Relaxed structures from a DFT study of the gas-phase protolysis Al(CH3CH(CH3)O)(CH3)2 + HCOOH → Al(HCOO)(CH3)2 + CH3CH(CH3)OH

They can include metastable forms and fragments. Learned potentials proposed many of the starting structures.

The products' complex (1 Al, 6 C, 15 H and 3 O atoms, singlet), relaxed in ωB97X-D3(BJ):
25
pbc="F F F"
Al 1.095 0.907 -0.057
C 1.013 1.199 1.878
H 0.042 1.619 2.197
H 1.182 0.281 2.466
H 1.788 1.92 2.194
C 2.638 0.111 -0.945
H 2.462 -0.033 -2.025
H 3.536 0.745 -0.845
H 2.896 -0.875 -0.522
C -2.404 -1.501 -0.308
H -3.08 -0.649 -0.48
H -2.204 -1.992 -1.273
H -2.919 -2.217 0.35
C -1.105 -1.046 0.336
H -1.317 -0.544 1.296
C -0.113 -2.174 0.558
H 0.816 -1.804 1.018
H -0.546 -2.929 1.231
H 0.139 -2.656 -0.399
O -0.47 -0.073 -0.534
O -1.607 2.044 -1.324
C -0.606 2.77 -1.326
H -0.69 3.808 -1.708
O 0.568 2.437 -0.924
H -1.117 0.652 -0.854

The reactants' complex (1 Al, 6 C, 15 H and 3 O atoms, singlet), relaxed in ωB97X-D3(BJ):
25
pbc="F F F"
Al 0.791 0.633 0.111
C 2.064 0.733 -1.372
H 1.566 0.771 -2.357
H 2.734 1.609 -1.299
H 2.719 -0.155 -1.387
C 1.358 0.896 1.962
H 1.951 0.039 2.326
H 1.997 1.789 2.078
H 0.502 1.009 2.649
C -2.463 -1.858 -0.01
H -3.202 -1.05 0.105
H -2.378 -2.097 -1.082
H -2.837 -2.748 0.521
C -1.109 -1.419 0.536
H -1.224 -1.194 1.616
C -0.054 -2.515 0.389
H 0.912 -2.188 0.812
H -0.351 -3.435 0.915
H 0.099 -2.752 -0.677
O -0.697 -0.247 -0.141
O -1.112 3.408 -2.183
C -0.281 3.173 -1.366
H 0.709 3.655 -1.271
O -0.442 2.243 -0.37
H -1.252 1.7 -0.505
